Relaxed surfaces of Mg3W2Mo3N10 (P63/mmc)

Miller indices refer to the conventional cell with roughly a = 2.9 Å, c = 47.1 Å. A slab's termination, or an adsorbate's site, needn't be the most stable one. Unless it was free, the lattice is the bulk crystal's, which may come from another functional.

A (0001) slab (6 Mg, 6 Mo, 20 N and 4 W atoms), relaxed in r2SCAN with the first 28 atoms held:
36
Lattice="2.9106 0 0 -1.4553 2.5206 0 0 0 60.437" pbc="T T F"
N 1.455 0.84 12.582
W 0 1.68 13.879
N 1.455 0.84 15.177
Mg 0 0 16.52
N 0 1.68 17.863
W 1.455 0.84 19.161
N 0 1.68 20.458
Mg 0 0 21.802
N 1.455 0.84 23.142
Mo 0 1.68 24.425
N 1.455 0.84 25.67
N 1.455 0.84 27.048
Mo 0 0 28.289
N 1.455 0.84 29.529
N 1.455 0.84 30.907
Mo 0 1.68 32.153
N 1.455 0.84 33.436
Mg 0 0 34.776
N 0 1.68 36.12
W 1.455 0.84 37.417
N 0 1.68 38.715
Mg 0 0 40.058
N 1.455 0.84 41.401
W 0 1.68 42.699
N 1.455 0.84 43.996
Mg 0 0 45.34
N 0 1.68 46.679
Mo 1.455 0.84 47.962
N 0 1.68 7.467
Mo 1.455 0.84 8.541
N 0 1.68 9.895
Mg 0 0 11.199
N 0 1.68 49.21
N 0 1.68 50.584
Mo 0 0 51.878
N 0 1.68 52.927

A (0001) slab (12 Mg, 12 Mo, 40 N and 8 W atoms), relaxed in r2SCAN:
72
Lattice="2.9106 0 0 0 5.0413 0 0 0 61.815" pbc="T T F"
Mg 0 0.037 7.58
N 1.455 4.236 8.733
N 0 1.651 8.804
W 1.455 0.854 10.038
W 0 3.343 9.971
N 0 1.695 11.326
N 1.455 4.186 11.292
Mg 1.455 2.527 12.649
Mg 0 5.036 12.639
N 1.455 0.838 13.993
N 0 3.364 13.996
Mo 0 1.68 15.274
Mo 1.455 4.202 15.276
N 1.455 0.841 16.521
N 0 3.361 16.521
N 1.455 0.841 17.899
N 0 3.361 17.899
Mo 0 0 19.14
Mo 1.455 2.521 19.14
N 1.455 0.84 20.38
N 0 3.361 20.38
N 1.455 0.84 21.758
N 0 3.361 21.758
Mo 0 1.681 23.004
Mo 1.455 4.201 23.004
N 1.455 0.84 24.289
N 0 3.361 24.289
Mg 0 0 25.619
Mg 1.455 2.521 25.619
N 0 1.681 26.973
N 1.455 4.201 26.973
W 1.455 0.84 28.267
W 0 3.361 28.267
N 0 1.681 29.564
N 1.455 4.201 29.564
Mg 0 0 30.907
Mg 1.455 2.521 30.907
N 1.455 0.84 32.251
N 0 3.361 32.251
W 0 1.68 33.548
W 1.455 4.201 33.548
N 1.455 0.84 34.842
N 0 3.361 34.842
Mg 0 0 36.196
Mg 1.455 2.52 36.196
N 0 1.68 37.526
N 1.455 4.201 37.526
Mo 1.455 0.84 38.811
Mo 0 3.361 38.811
N 0 1.68 40.057
N 1.455 4.201 40.057
N 0 1.68 41.435
N 1.455 4.201 41.435
Mo 0 0 42.675
Mo 1.455 2.52 42.675
N 0 1.68 43.916
N 1.455 4.201 43.916
N 0 1.68 45.294
N 1.455 4.201 45.294
Mo 1.455 0.84 46.541
Mo 0 3.36 46.539
N 0 1.682 47.822
N 1.455 4.198 47.819
Mg 1.455 2.526 49.176
Mg 0 5.035 49.166
N 1.455 0.825 50.489
N 0 3.376 50.523
W 0 1.667 51.777
W 1.455 4.219 51.844
N 1.455 0.869 53.011
N 0 3.326 53.082
Mg 1.455 2.483 54.235

A (10-10) slab (30 Mg, 30 Mo, 100 N and 20 W atoms), relaxed in r2SCAN:
180
Lattice="2.9106 0 0 0 47.075 0 0 0 28.1834" pbc="T T F"
W 1.455 2.599 7.521
W 1.455 20.939 7.521
Mo 1.455 31.46 7.545
Mo 1.455 39.152 7.545
N 0 1.308 8.209
N 0 3.897 8.193
N 0 19.641 8.193
N 0 22.229 8.209
N 0 30.168 8.246
N 0 40.444 8.246
N 0 32.719 8.339
N 0 34.061 8.295
N 0 36.552 8.295
N 0 37.894 8.339
Mg 1.455 5.305 9.012
Mg 1.455 18.233 9.012
Mo 1.455 35.306 9.05
Mg 1.455 23.618 9.054
Mg 1.455 28.796 9.068
Mg 1.455 41.817 9.068
Mg 1.455 46.995 9.054
Mo 1.455 11.769 9.152
N 0 6.56 9.848
N 0 10.436 9.764
N 0 13.101 9.764
N 0 16.978 9.848
W 0 2.615 9.934
N 0 9.12 9.909
N 0 14.417 9.909
W 0 20.923 9.934
N 0 24.881 9.897
N 0 27.503 9.909
N 0 43.109 9.909
N 0 45.731 9.897
Mo 0 31.425 9.977
Mo 0 39.187 9.977
Mo 1.455 7.863 10.633
Mo 1.455 15.675 10.633
N 1.455 3.897 10.743
N 1.455 19.64 10.743
W 1.455 26.194 10.668
W 1.455 44.419 10.668
N 1.455 1.34 10.758
N 1.455 22.197 10.758
N 1.455 30.169 10.798
N 1.455 32.688 10.798
N 1.455 34.068 10.764
N 1.455 36.545 10.764
N 1.455 37.924 10.798
N 1.455 40.444 10.798
Mg 0 5.282 11.538
Mo 0 11.769 11.538
Mg 0 18.255 11.538
Mg 0 23.571 11.565
Mg 0 28.814 11.585
Mo 0 35.306 11.604
Mg 0 41.799 11.585
Mg 0 47.042 11.565
N 1.455 9.132 12.346
N 1.455 14.405 12.346
W 1.455 2.629 12.435
N 1.455 6.62 12.357
N 1.455 10.51 12.361
N 1.455 13.027 12.361
N 1.455 16.918 12.357
W 1.455 20.909 12.435
N 1.455 24.902 12.391
N 1.455 27.46 12.402
N 1.455 43.152 12.402
N 1.455 45.711 12.391
Mo 1.455 31.442 12.479
Mo 1.455 39.171 12.479
Mo 0 7.9 13.188
Mo 0 15.637 13.188
W 0 26.179 13.229
W 0 44.434 13.229
N 0 1.338 13.268
N 0 3.926 13.256
N 0 19.611 13.256
N 0 22.199 13.268
N 0 30.155 13.309
N 0 32.688 13.315
N 0 34.067 13.294
N 0 36.546 13.294
N 0 37.924 13.315
N 0 40.458 13.309
Mo 1.455 11.769 14.049
Mg 1.455 0 14.092
Mg 1.455 5.283 14.072
Mg 1.455 18.254 14.072
Mg 1.455 23.537 14.092
Mg 1.455 28.821 14.112
Mo 1.455 35.306 14.135
Mg 1.455 41.792 14.112
N 0 6.617 14.874
N 0 9.151 14.869
N 0 10.529 14.889
N 0 13.008 14.889
N 0 14.387 14.869
N 0 16.92 14.874
N 0 24.876 14.915
N 0 27.464 14.927
N 0 43.149 14.927
N 0 45.737 14.915
W 0 2.641 14.954
W 0 20.896 14.954
Mo 0 31.438 14.995
Mo 0 39.175 14.995
Mo 1.455 7.904 15.705
Mo 1.455 15.633 15.705
W 1.455 26.166 15.748
W 1.455 44.446 15.748
N 1.455 1.364 15.793
N 1.455 3.923 15.781
N 1.455 19.615 15.781
N 1.455 22.173 15.793
N 1.455 30.157 15.827
N 1.455 32.67 15.837
N 1.455 34.047 15.822
N 1.455 36.565 15.822
N 1.455 37.943 15.837
N 1.455 40.455 15.827
Mg 0 0.033 16.619
Mg 0 5.276 16.598
Mo 0 11.769 16.58
Mg 0 18.261 16.598
Mg 0 23.504 16.619
Mg 0 28.82 16.645
Mo 0 35.306 16.645
Mg 0 41.793 16.645
N 1.455 6.631 17.386
N 1.455 9.151 17.386
N 1.455 10.53 17.419
N 1.455 13.007 17.419
N 1.455 14.387 17.386
N 1.455 16.906 17.386
N 1.455 24.878 17.425
N 1.455 27.435 17.44
N 1.455 43.178 17.44
N 1.455 45.735 17.425
W 1.455 2.656 17.515
W 1.455 20.881 17.515
Mo 1.455 31.4 17.551
Mo 1.455 39.212 17.551
Mo 0 7.888 18.206
Mo 0 15.65 18.206
W 0 26.152 18.249
W 0 44.46 18.249
N 0 1.344 18.287
N 0 3.966 18.275
N 0 19.572 18.275
N 0 22.194 18.287
N 0 30.097 18.335
N 0 32.658 18.274
N 0 37.955 18.274
N 0 40.515 18.335
N 0 33.973 18.419
N 0 36.639 18.419
Mo 1.455 35.306 19.032
Mg 1.455 0.08 19.13
Mg 1.455 5.258 19.115
Mo 1.455 11.769 19.134
Mg 1.455 18.279 19.115
Mg 1.455 23.457 19.13
Mg 1.455 28.842 19.171
Mg 1.455 41.77 19.171
N 0 9.181 19.844
N 0 14.356 19.844
N 0 6.631 19.938
N 0 10.523 19.889
N 0 13.014 19.889
N 0 16.907 19.938
N 0 24.846 19.974
N 0 27.434 19.991
N 0 43.178 19.991
N 0 45.767 19.974
Mo 1.455 7.923 20.638
Mo 1.455 15.615 20.638
W 1.455 26.136 20.663
W 1.455 44.476 20.663

A (10-10) slab (30 Mg, 30 Mo, 100 N and 20 W atoms), relaxed in r2SCAN:
180
Lattice="2.9106 0 0 0 47.075 0 0 0 28.1834" pbc="T T F"
W 1.455 2.611 7.523
W 1.455 20.927 7.523
Mo 1.455 31.445 7.536
Mo 1.455 39.168 7.536
N 0 1.319 8.213
N 0 3.908 8.201
N 0 19.63 8.201
N 0 22.219 8.213
N 0 30.156 8.23
N 0 40.456 8.23
N 0 32.723 8.292
N 0 34.06 8.289
N 0 36.553 8.289
N 0 37.889 8.292
Mg 1.455 5.317 9.02
Mg 1.455 18.22 9.02
Mo 1.455 35.306 9.043
Mg 1.455 23.608 9.053
Mg 1.455 28.786 9.063
Mg 1.455 41.826 9.063
Mg 1.455 47.004 9.053
Mo 1.455 11.769 9.153
W 0 2.623 9.936
N 0 6.572 9.856
N 0 9.132 9.919
N 0 10.463 9.866
N 0 13.074 9.866
N 0 14.405 9.919
N 0 16.966 9.856
W 0 20.914 9.936
N 0 24.875 9.895
N 0 27.497 9.904
N 0 43.116 9.904
N 0 45.738 9.895
Mo 0 31.421 9.961
Mo 0 39.192 9.961
Mo 1.455 7.871 10.645
Mo 1.455 15.667 10.645
N 1.455 3.903 10.749
N 1.455 19.634 10.749
W 1.455 26.188 10.665
N 1.455 34.065 10.749
N 1.455 36.548 10.749
W 1.455 44.424 10.665
N 1.455 1.347 10.759
N 1.455 22.19 10.759
N 1.455 30.165 10.784
N 1.455 32.686 10.781
N 1.455 37.927 10.781
N 1.455 40.447 10.784
Mg 0 5.29 11.545
Mg 0 18.248 11.545
Mo 0 11.769 11.566
Mg 0 23.566 11.564
Mg 0 28.811 11.578
Mo 0 35.306 11.587
Mg 0 41.802 11.578
Mg 0 47.047 11.564
W 1.455 2.633 12.438
N 1.455 6.622 12.368
N 1.455 9.135 12.361
N 1.455 10.515 12.387
N 1.455 13.023 12.387
N 1.455 14.402 12.361
N 1.455 16.916 12.368
W 1.455 20.905 12.438
N 1.455 24.899 12.389
N 1.455 27.458 12.397
N 1.455 43.155 12.397
N 1.455 45.714 12.389
Mo 1.455 31.44 12.464
Mo 1.455 39.172 12.464
Mo 0 7.901 13.2
Mo 0 15.636 13.2
W 0 26.178 13.226
W 0 44.435 13.226
N 0 1.34 13.27
N 0 3.928 13.262
N 0 19.61 13.262
N 0 22.197 13.27
N 0 30.154 13.296
N 0 32.688 13.298
N 0 34.066 13.276
N 0 36.546 13.276
N 0 37.925 13.298
N 0 40.458 13.296
Mg 1.455 0 14.092
Mg 1.455 5.285 14.079
Mo 1.455 11.769 14.07
Mg 1.455 18.253 14.079
Mg 1.455 23.537 14.092
Mg 1.455 28.822 14.105
Mo 1.455 35.306 14.113
Mg 1.455 41.79 14.105
N 0 6.617 14.887
N 0 9.15 14.885
N 0 10.529 14.908
N 0 13.009 14.908
N 0 14.387 14.885
N 0 16.921 14.887
N 0 24.878 14.913
N 0 27.465 14.922
N 0 43.147 14.922
N 0 45.735 14.913
W 0 2.64 14.957
W 0 20.897 14.957
Mo 0 31.439 14.983
Mo 0 39.173 14.983
Mo 1.455 7.903 15.719
Mo 1.455 15.635 15.719
W 1.455 26.17 15.745
W 1.455 44.442 15.745
N 1.455 1.361 15.794
N 1.455 3.92 15.787
N 1.455 19.617 15.787
N 1.455 22.176 15.794
N 1.455 30.159 15.816
N 1.455 32.673 15.822
N 1.455 34.052 15.797
N 1.455 36.56 15.797
N 1.455 37.94 15.822
N 1.455 40.453 15.816
Mg 0 0.028 16.619
Mg 0 5.273 16.605
Mo 0 11.769 16.597
Mg 0 18.264 16.605
Mg 0 23.509 16.619
Mg 0 28.827 16.639
Mo 0 35.306 16.617
Mg 0 41.785 16.639
N 1.455 6.628 17.399
N 1.455 9.148 17.402
N 1.455 10.527 17.434
N 1.455 13.01 17.434
N 1.455 14.389 17.402
N 1.455 16.91 17.399
N 1.455 24.885 17.424
N 1.455 27.441 17.435
N 1.455 43.172 17.435
N 1.455 45.728 17.424
W 1.455 2.651 17.519
W 1.455 20.887 17.519
Mo 1.455 31.408 17.538
Mo 1.455 39.204 17.538
Mo 0 7.883 18.223
Mo 0 15.654 18.223
W 0 26.161 18.247
W 0 44.452 18.247
N 0 1.337 18.288
N 0 3.959 18.279
N 0 19.578 18.279
N 0 22.2 18.288
N 0 30.109 18.327
N 0 32.67 18.264
N 0 34.001 18.317
N 0 36.612 18.317
N 0 37.943 18.264
N 0 40.503 18.327
Mo 1.455 35.306 19.03
Mg 1.455 0.071 19.13
Mg 1.455 5.249 19.121
Mo 1.455 11.769 19.141
Mg 1.455 18.289 19.121
Mg 1.455 23.467 19.13
Mg 1.455 28.855 19.163
Mg 1.455 41.758 19.163
N 0 9.186 19.891
N 0 10.522 19.895
N 0 13.015 19.895
N 0 14.352 19.891
N 0 6.619 19.953
N 0 16.919 19.953
N 0 24.856 19.97
N 0 27.445 19.982
N 0 43.167 19.982
N 0 45.756 19.97
Mo 1.455 7.907 20.647
Mo 1.455 15.63 20.647
W 1.455 26.148 20.661
W 1.455 44.464 20.661

A (10-11) slab (30 Mg, 30 Mo, 100 N and 20 W atoms), relaxed in r2SCAN with the first 91 atoms held:
180
Lattice="2.9106 0 0 1.4553 47.1424 0 0 0 29.4227" pbc="T T F"
N 1.455 19.347 11.633
Mg 2.911 5.005 11.706
N 1.455 21.938 11.772
Mo 2.911 38.935 11.84
W 1.455 25.916 11.985
Mo 2.911 11.482 12.053
N 2.911 42.895 12.052
N 1.455 29.891 12.197
N 2.911 45.487 12.191
N 1.455 32.416 12.333
W 1.455 2.323 12.404
Mg 2.911 17.96 12.4
N 1.455 33.792 12.406
N 1.455 36.27 12.539
N 1.455 6.297 12.617
N 1.455 37.646 12.613
Mg 2.911 23.234 12.682
N 1.455 40.171 12.748
N 1.455 8.823 12.752
N 1.455 10.199 12.826
N 1.455 12.676 12.958
N 1.455 14.052 13.032
Mg 2.911 28.509 12.965
W 1.455 44.146 12.961
N 2.911 0.982 13.174
N 1.455 16.577 13.167
N 2.911 3.573 13.312
Mo 2.911 34.986 13.312
W 1.455 20.552 13.38
Mo 2.911 7.534 13.525
N 1.455 24.53 13.593
N 1.455 27.122 13.732
Mg 2.911 41.463 13.658
Mo 2.911 15.251 13.938
Mo 1.455 31.082 13.944
Mg 2.911 46.738 13.941
N 2.911 19.212 14.15
Mg 1.455 4.87 14.223
N 2.911 21.803 14.289
Mo 1.455 38.8 14.357
W 2.911 25.781 14.502
Mo 1.455 11.348 14.57
N 1.455 42.761 14.569
N 2.911 29.756 14.714
N 1.455 45.352 14.708
N 2.911 32.282 14.85
W 2.911 2.188 14.921
Mg 1.455 17.825 14.917
N 2.911 33.658 14.923
N 2.911 6.163 15.134
N 2.911 36.135 15.056
N 2.911 37.511 15.13
Mg 1.455 23.099 15.199
N 2.911 8.688 15.269
N 2.911 10.064 15.343
N 2.911 40.036 15.265
N 2.911 12.541 15.475
N 2.911 13.917 15.549
Mg 1.455 28.374 15.482
W 2.911 44.011 15.478
N 1.455 0.847 15.691
N 2.911 16.443 15.684
N 1.455 3.438 15.829
Mo 1.455 34.851 15.829
W 2.911 20.418 15.897
Mo 1.455 7.399 16.042
N 2.911 24.396 16.11
N 2.911 26.987 16.249
Mg 1.455 41.329 16.176
Mo 1.455 15.116 16.455
Mo 2.911 30.948 16.461
Mg 1.455 46.603 16.458
Mg 2.911 4.736 16.74
N 1.455 19.077 16.667
N 1.455 21.669 16.806
Mo 2.911 38.665 16.874
W 1.455 25.647 17.019
Mo 2.911 11.213 17.087
N 2.911 42.626 17.086
N 1.455 29.621 17.231
N 2.911 45.217 17.225
W 1.455 2.053 17.438
Mg 2.911 17.69 17.434
N 1.455 32.147 17.367
N 1.455 33.523 17.44
N 1.455 36 17.573
N 1.455 37.376 17.647
N 1.455 6.028 17.651
Mg 2.911 22.965 17.716
N 1.455 8.553 17.786
N 1.455 39.902 17.782
W 1.455 2.604 7.509
N 2.911 1.282 8.115
N 2.911 3.857 8.259
W 1.455 20.835 8.492
Mg 2.911 46.943 8.876
Mo 1.455 31.305 9.034
N 2.911 19.501 9.094
Mg 1.455 5.204 9.183
N 2.911 22.091 9.247
Mo 1.455 39.006 9.425
N 1.455 43.211 9.64
Mo 1.455 11.611 9.674
N 2.911 29.987 9.669
N 1.455 45.706 9.669
N 2.911 32.564 9.819
W 2.911 2.464 9.915
Mg 1.455 18.047 9.865
N 2.911 33.889 9.947
N 2.911 6.39 10.108
N 2.911 36.369 10.059
N 2.911 37.703 10.133
N 2.911 10.251 10.22
Mg 1.455 23.444 10.185
N 2.911 40.229 10.195
N 2.911 8.93 10.308
W 2.911 44.279 10.35
N 2.911 12.906 10.36
Mg 1.455 28.572 10.456
N 2.911 14.209 10.59
N 1.455 1.153 10.662
N 2.911 16.757 10.657
N 1.455 3.692 10.802
Mo 1.455 35.098 10.759
W 2.911 20.689 10.894
Mo 1.455 7.642 10.969
Mg 1.455 41.623 10.953
N 2.911 24.651 11.123
N 2.911 27.259 11.265
Mo 1.455 15.421 11.382
Mo 2.911 31.185 11.447
Mg 1.455 46.848 11.405
N 1.455 9.929 17.867
N 1.455 12.404 17.998
Mg 2.911 28.251 18.009
W 1.455 43.901 17.974
N 1.455 13.781 18.061
N 2.911 0.704 18.161
N 1.455 16.305 18.186
N 2.911 3.314 18.298
Mo 2.911 34.719 18.338
Mo 2.911 7.238 18.536
W 1.455 20.279 18.459
N 1.455 24.276 18.618
Mg 2.911 41.193 18.679
N 1.455 26.831 18.76
Mo 2.911 15.007 18.947
Mo 1.455 30.782 19.017
Mg 2.911 46.536 18.974
Mg 1.455 4.532 19.242
N 2.911 18.934 19.159
N 2.911 21.551 19.3
Mo 1.455 38.567 19.43
W 2.911 25.509 19.505
Mo 1.455 11.074 19.641
N 1.455 42.509 19.565
N 2.911 29.444 19.745
N 2.911 31.995 19.808
N 1.455 45.095 19.777
Mg 1.455 17.607 19.95
N 2.911 33.297 20.039
N 2.911 37.278 20.088
N 2.911 5.866 20.179
Mg 1.455 22.766 20.223
N 2.911 35.958 20.175
N 2.911 8.45 20.3
N 2.911 9.783 20.322
N 2.911 39.835 20.301
W 2.911 43.763 20.4
N 2.911 12.285 20.455
Mg 1.455 28.153 20.537
N 2.911 13.612 20.571
N 2.911 16.192 20.73
Mo 1.455 34.595 20.72
Mo 1.455 7.113 20.945
N 2.911 24.113 21.155
Mg 1.455 41.043 21.158
N 2.911 26.703 21.303
Mo 1.455 14.87 21.358
W 1.455 25.37 21.908

A (10-11) slab (30 Mg, 30 Mo, 100 N and 20 W atoms), relaxed in r2SCAN with the first 91 atoms held:
180
Lattice="2.9106 0 0 1.4553 47.1424 0 0 0 29.4227" pbc="T T F"
N 1.455 19.347 11.633
Mg 2.911 5.005 11.706
N 1.455 21.938 11.772
Mo 2.911 38.935 11.84
W 1.455 25.916 11.985
Mo 2.911 11.482 12.053
N 2.911 42.895 12.052
N 1.455 29.891 12.197
N 2.911 45.487 12.191
N 1.455 32.416 12.333
W 1.455 2.323 12.404
Mg 2.911 17.96 12.4
N 1.455 33.792 12.406
N 1.455 36.27 12.539
N 1.455 6.297 12.617
N 1.455 37.646 12.613
Mg 2.911 23.234 12.682
N 1.455 40.171 12.748
N 1.455 8.823 12.752
N 1.455 10.199 12.826
N 1.455 12.676 12.958
N 1.455 14.052 13.032
Mg 2.911 28.509 12.965
W 1.455 44.146 12.961
N 2.911 0.982 13.174
N 1.455 16.577 13.167
N 2.911 3.573 13.312
Mo 2.911 34.986 13.312
W 1.455 20.552 13.38
Mo 2.911 7.534 13.525
N 1.455 24.53 13.593
N 1.455 27.122 13.732
Mg 2.911 41.463 13.658
Mo 2.911 15.251 13.938
Mo 1.455 31.082 13.944
Mg 2.911 46.738 13.941
N 2.911 19.212 14.15
Mg 1.455 4.87 14.223
N 2.911 21.803 14.289
Mo 1.455 38.8 14.357
W 2.911 25.781 14.502
Mo 1.455 11.348 14.57
N 1.455 42.761 14.569
N 2.911 29.756 14.714
N 1.455 45.352 14.708
N 2.911 32.282 14.85
W 2.911 2.188 14.921
Mg 1.455 17.825 14.917
N 2.911 33.658 14.923
N 2.911 6.163 15.134
N 2.911 36.135 15.056
N 2.911 37.511 15.13
Mg 1.455 23.099 15.199
N 2.911 8.688 15.269
N 2.911 10.064 15.343
N 2.911 40.036 15.265
N 2.911 12.541 15.475
N 2.911 13.917 15.549
Mg 1.455 28.374 15.482
W 2.911 44.011 15.478
N 1.455 0.847 15.691
N 2.911 16.443 15.684
N 1.455 3.438 15.829
Mo 1.455 34.851 15.829
W 2.911 20.418 15.897
Mo 1.455 7.399 16.042
N 2.911 24.396 16.11
N 2.911 26.987 16.249
Mg 1.455 41.329 16.176
Mo 1.455 15.116 16.455
Mo 2.911 30.948 16.461
Mg 1.455 46.603 16.458
Mg 2.911 4.736 16.74
N 1.455 19.077 16.667
N 1.455 21.669 16.806
Mo 2.911 38.665 16.874
W 1.455 25.647 17.019
Mo 2.911 11.213 17.087
N 2.911 42.626 17.086
N 1.455 29.621 17.231
N 2.911 45.217 17.225
W 1.455 2.053 17.438
Mg 2.911 17.69 17.434
N 1.455 32.147 17.367
N 1.455 33.523 17.44
N 1.455 36 17.573
N 1.455 37.376 17.647
N 1.455 6.028 17.651
Mg 2.911 22.965 17.716
N 1.455 8.553 17.786
N 1.455 39.902 17.782
W 1.455 2.607 7.509
N 2.911 1.283 8.114
N 2.911 3.859 8.26
W 1.455 20.834 8.491
Mg 2.911 46.947 8.875
Mo 1.455 31.306 9.036
N 2.911 19.5 9.098
Mg 1.455 5.207 9.184
N 2.911 22.09 9.249
Mo 1.455 39.015 9.429
N 1.455 43.212 9.641
Mo 1.455 11.612 9.652
N 2.911 29.986 9.668
N 1.455 45.707 9.669
N 2.911 32.568 9.814
W 2.911 2.465 9.915
Mg 1.455 18.042 9.866
N 2.911 33.891 9.948
N 2.911 6.395 10.106
N 2.911 36.369 10.069
N 2.911 37.698 10.099
Mg 1.455 23.444 10.185
N 2.911 40.234 10.197
N 2.911 8.938 10.301
N 2.911 10.268 10.292
W 2.911 44.28 10.349
N 2.911 12.88 10.433
Mg 1.455 28.572 10.455
N 2.911 14.202 10.582
N 1.455 1.153 10.661
N 2.911 16.753 10.655
N 1.455 3.693 10.803
Mo 1.455 35.098 10.765
W 2.911 20.689 10.893
Mo 1.455 7.644 10.968
Mg 1.455 41.626 10.957
N 2.911 24.651 11.123
N 2.911 27.258 11.265
Mo 1.455 15.418 11.381
Mo 2.911 31.185 11.447
Mg 1.455 46.851 11.404
N 1.455 9.929 17.868
N 1.455 12.405 18
Mg 2.911 28.257 18.01
W 1.455 43.899 17.975
N 1.455 13.783 18.06
N 2.911 0.704 18.161
N 1.455 16.305 18.188
N 2.911 3.313 18.298
Mo 2.911 34.719 18.331
Mo 2.911 7.238 18.536
W 1.455 20.279 18.459
N 1.455 24.278 18.618
Mg 2.911 41.188 18.677
N 1.455 26.832 18.759
Mo 2.911 15.007 18.946
Mo 1.455 30.786 19.019
Mg 2.911 46.537 18.973
Mg 1.455 4.532 19.242
N 2.911 18.934 19.16
N 2.911 21.551 19.3
Mo 1.455 38.561 19.43
W 2.911 25.511 19.506
Mo 1.455 11.074 19.638
N 1.455 42.507 19.567
N 2.911 29.45 19.748
N 2.911 32.004 19.814
N 1.455 45.096 19.773
Mg 1.455 17.605 19.951
N 2.911 33.328 19.957
N 2.911 35.936 20.094
N 2.911 37.268 20.09
N 2.911 5.865 20.179
Mg 1.455 22.768 20.223
N 2.911 8.453 20.306
N 2.911 9.785 20.321
N 2.911 39.829 20.304
W 2.911 43.764 20.402
N 2.911 12.282 20.456
Mg 1.455 28.159 20.535
N 2.911 13.612 20.561
N 2.911 16.191 20.731
Mo 1.455 34.595 20.74
Mo 1.455 7.113 20.945
Mg 1.455 41.03 21.148
N 2.911 24.115 21.152
N 2.911 26.705 21.299
Mo 1.455 14.866 21.358
W 1.455 25.372 21.909

A (10-12) slab (30 Mg, 30 Mo, 100 N and 20 W atoms), relaxed in r2SCAN:
180
Lattice="2.9106 0 0 0 47.3441 0 0 0 28.6694" pbc="T T F"
Mg 1.455 5.052 7.496
W 1.455 20.666 7.535
W 0 2.335 8.1
N 0 19.309 8.08
Mo 1.455 11.421 8.244
N 0 6.195 8.405
N 0 21.882 8.351
N 1.455 0.982 8.632
Mo 1.455 31.104 8.596
N 0 8.728 8.751
N 0 10.057 8.828
Mg 1.455 17.829 8.758
N 1.455 3.518 9.018
N 0 12.641 9.091
N 0 29.753 9.158
Mo 1.455 7.406 9.342
N 0 13.959 9.276
Mg 1.455 23.176 9.326
Mg 0 46.82 9.288
Mo 1.455 38.777 9.377
N 0 16.504 9.468
N 0 32.299 9.477
N 0 33.628 9.609
N 1.455 43.034 9.773
W 0 20.412 9.936
Mg 1.455 28.311 9.851
N 0 36.104 9.865
Mg 0 4.761 9.98
N 0 37.43 9.983
N 1.455 45.525 9.991
Mo 1.455 15.137 10.125
N 0 39.965 10.201
N 0 24.345 10.292
W 1.455 2.031 10.526
Mo 1.455 34.79 10.488
N 1.455 19.059 10.617
N 0 26.948 10.562
W 0 44.056 10.555
Mo 0 11.174 10.651
N 1.455 5.99 10.925
N 1.455 21.598 10.883
Mo 0 30.838 11.007
Mg 1.455 41.355 10.967
N 0 0.688 11.19
N 1.455 8.479 11.18
W 1.455 25.573 11.189
N 1.455 9.847 11.342
Mg 0 17.606 11.275
N 0 3.232 11.498
N 1.455 12.334 11.595
N 1.455 13.707 11.705
N 1.455 29.508 11.7
Mg 0 22.88 11.822
Mo 0 38.579 11.788
Mg 1.455 46.55 11.808
Mo 0 7.166 11.889
N 1.455 16.203 11.964
N 1.455 32.014 11.951
N 1.455 33.389 12.058
N 0 42.579 12.15
N 1.455 35.863 12.307
W 1.455 20.152 12.426
Mg 0 28.086 12.358
Mg 1.455 4.47 12.49
N 1.455 37.234 12.477
N 0 45.117 12.488
Mo 0 14.847 12.664
N 1.455 39.757 12.726
N 1.455 24.119 12.776
W 0 1.751 13.016
N 1.455 26.661 13.039
Mo 0 34.541 13.015
Mo 1.455 10.915 13.143
N 0 18.783 13.116
W 1.455 43.745 13.153
N 0 5.708 13.435
N 0 21.352 13.383
Mo 1.455 30.606 13.5
Mg 0 41.027 13.637
N 1.455 0.37 13.681
N 0 8.225 13.694
W 0 25.306 13.737
Mg 1.455 17.354 13.796
N 0 9.595 13.851
N 1.455 2.935 14.004
N 0 12.061 14.101
N 0 13.435 14.215
N 0 29.245 14.198
Mg 1.455 22.598 14.335
Mo 1.455 38.301 14.275
Mg 0 46.271 14.335
Mo 1.455 6.896 14.395
N 0 15.952 14.471
N 0 31.762 14.454
N 0 33.136 14.568
N 1.455 42.262 14.666
N 0 35.602 14.818
W 0 19.891 14.933
Mg 1.455 27.842 14.873
Mg 0 4.17 15.032
N 0 36.972 14.975
N 1.455 44.827 14.988
Mo 1.455 14.591 15.17
N 0 39.489 15.235
N 0 23.844 15.287
W 1.455 1.452 15.516
Mo 1.455 34.282 15.526
N 1.455 18.536 15.63
N 0 26.414 15.553
Mo 0 10.656 15.655
W 0 43.445 15.653
N 1.455 5.44 15.944
N 1.455 21.078 15.893
Mo 0 30.35 16.005
N 0 0.08 16.182
N 1.455 7.963 16.193
W 1.455 25.045 16.244
Mg 1.455 40.727 16.179
Mg 0 17.111 16.311
N 1.455 9.334 16.363
N 0 2.618 16.519
N 1.455 11.808 16.611
N 1.455 13.183 16.718
N 1.455 28.994 16.706
Mg 0 22.317 16.847
Mo 0 38.031 16.78
Mo 0 6.617 16.881
Mg 1.455 45.991 16.861
N 1.455 15.689 16.969
N 1.455 31.49 16.964
N 1.455 32.863 17.075
N 0 41.965 17.172
N 1.455 35.35 17.328
Mg 0 27.591 17.395
W 1.455 19.624 17.48
N 1.455 36.718 17.49
N 0 44.509 17.48
Mg 1.455 3.841 17.703
Mo 0 14.359 17.662
N 1.455 39.207 17.744
N 1.455 23.599 17.787
Mo 0 34.023 18.019
W 0 1.141 18.114
N 0 18.248 18.107
N 1.455 26.138 18.053
W 1.455 43.165 18.144
Mo 1.455 10.407 18.182
N 0 20.851 18.377
N 0 5.231 18.469
Mo 1.455 30.06 18.545
N 0 7.767 18.687
W 0 24.785 18.733
Mg 0 40.435 18.69
N 1.455 47.017 18.679
N 0 9.093 18.804
Mg 1.455 16.886 18.818
N 1.455 2.162 18.896
N 0 11.569 19.06
N 0 12.898 19.192
N 0 28.692 19.202
Mo 1.455 6.42 19.292
Mg 1.455 22.021 19.343
Mo 1.455 37.791 19.328
N 0 31.238 19.394
Mg 0 45.721 19.381
N 0 15.444 19.511
N 0 32.556 19.579
N 1.455 41.678 19.652
N 0 35.14 19.841
Mg 1.455 27.368 19.912
N 0 36.469 19.919
N 1.455 44.215 20.038
Mo 1.455 14.093 20.073
N 0 23.315 20.319
N 0 39.002 20.264
Mo 1.455 33.776 20.426
N 0 25.888 20.589
W 0 42.862 20.569
W 1.455 24.531 21.135
Mg 1.455 40.145 21.173
